Relaxed structures: K0.5Ag0.5Ta0.5Nb0.5O3/Ba0.5Sr0.5TiO3 on SrTiO3(001)

Each layer is strained to the substrate's lattice, and an alloy is one ordered cell. In a superlattice, the layers' middles were held while the interfaces relaxed.

A superlattice of the two layers (Ag6Ba5K7Nb7O72Sr6Ta6Ti11), relaxed in r2SCAN:
120
Lattice="5.524 0 0 0 5.524 0 -0.0018 -0.0009 47.8654" pbc="T T T"
O 1.364 1.381 0.007
O 4.164 1.374 0.065
O 1.37 4.137 0.061
O 4.168 4.132 0.116
O 0.016 0.019 2.004
Ba 2.759 0.001 2.024
O 2.741 2.745 2.014
Sr 5.523 2.763 2.025
Ti 0.001 0.001 3.983
O 1.358 1.403 4.008
O 4.164 1.404 3.995
Ti 2.76 2.76 3.993
O 1.357 4.121 3.994
O 4.163 4.122 3.98
Ba 2.762 0 5.978
O 2.766 2.765 5.979
Sr 5.523 2.763 5.979
O 5.521 5.519 5.977
Ti 0 0 7.959
O 1.36 1.402 7.959
O 4.164 1.402 7.959
Ti 2.762 2.762 7.959
O 1.36 4.122 7.959
O 4.164 4.122 7.959
O 0 0 9.949
Ba 2.762 0 9.949
Sr 0 2.762 9.949
O 2.762 2.762 9.949
Ti 0 0 11.939
O 1.36 1.402 11.939
O 4.164 1.402 11.939
Ti 2.762 2.762 11.939
O 1.36 4.122 11.939
O 4.164 4.122 11.939
O 0 0 13.929
Ba 2.762 0 13.929
Sr 0 2.762 13.929
O 2.762 2.762 13.929
Ti 0.001 0.001 15.922
O 1.359 1.404 15.912
O 4.161 1.403 15.918
Ti 2.761 2.762 15.905
O 1.361 4.123 15.918
O 4.162 4.121 15.923
O 0.005 0.009 17.903
Ba 2.76 0.002 17.926
O 2.752 2.756 17.91
Sr 5.523 2.763 17.9
Ti 5.514 0.004 19.893
O 1.355 1.407 19.911
O 4.181 1.417 19.886
Ti 2.757 2.771 19.862
O 1.345 4.103 19.885
O 4.168 4.116 19.86
Sr 5.517 2.768 21.735
K 2.754 0.008 21.778
O 2.804 2.795 21.912
O 5.492 5.479 21.904
O 3.994 1.231 23.848
O 1.198 1.563 23.771
Ta 0.008 0.002 23.881
Nb 2.762 2.755 23.859
O 1.534 4.296 23.851
O 4.335 3.957 23.953
O 0.066 0.111 25.879
Ag 0.018 2.746 25.905
O 2.655 2.694 25.891
K 2.786 5.501 25.878
O 4.283 4.005 27.721
O 4.014 1.243 27.885
Ta 2.762 2.764 27.876
O 1.519 4.277 27.883
Nb 5.52 5.521 27.887
O 1.254 1.507 28.045
K 2.738 0.024 29.881
Ag 5.506 2.775 29.884
O 2.91 2.85 29.88
O 5.434 5.373 29.888
O 1.249 1.512 31.686
Ta -0.001 0 31.88
O 4.008 1.248 31.879
Nb 2.761 2.762 31.88
O 1.515 4.275 31.88
O 4.273 4.012 32.073
O 0.096 0.157 33.873
Ag 0.016 2.744 33.878
O 2.603 2.665 33.882
K 2.786 5.499 33.878
O 4.273 4.011 35.683
Nb -0.001 0 35.876
O 4.01 1.246 35.875
Ta 2.761 2.762 35.876
O 1.513 4.277 35.877
O 1.249 1.512 36.069
K 2.736 0.024 37.874
Ag 5.506 2.779 37.874
O 2.919 2.858 37.87
O 5.427 5.366 37.879
O 1.251 1.509 39.685
Nb 2.757 2.763 39.83
O 4.002 1.247 39.871
O 1.514 4.268 39.871
Ta 5.517 5.522 39.906
O 4.27 4.002 40.061
O 0.082 0.14 41.864
Ag 0.001 2.74 41.883
O 2.608 2.671 41.871
K 2.784 5.495 41.87
O 4.272 4.003 43.73
Ta 2.764 2.753 43.799
Nb 0.009 0.001 43.942
O 3.987 1.236 43.879
O 1.517 4.285 43.883
O 1.227 1.532 44.034
K 2.746 0.012 45.91
Ag 0.002 2.772 45.932
O 2.853 2.814 45.858
O 5.466 5.431 45.883
Nb 2.758 2.773 47.775
Ti 5.506 0.003 47.85
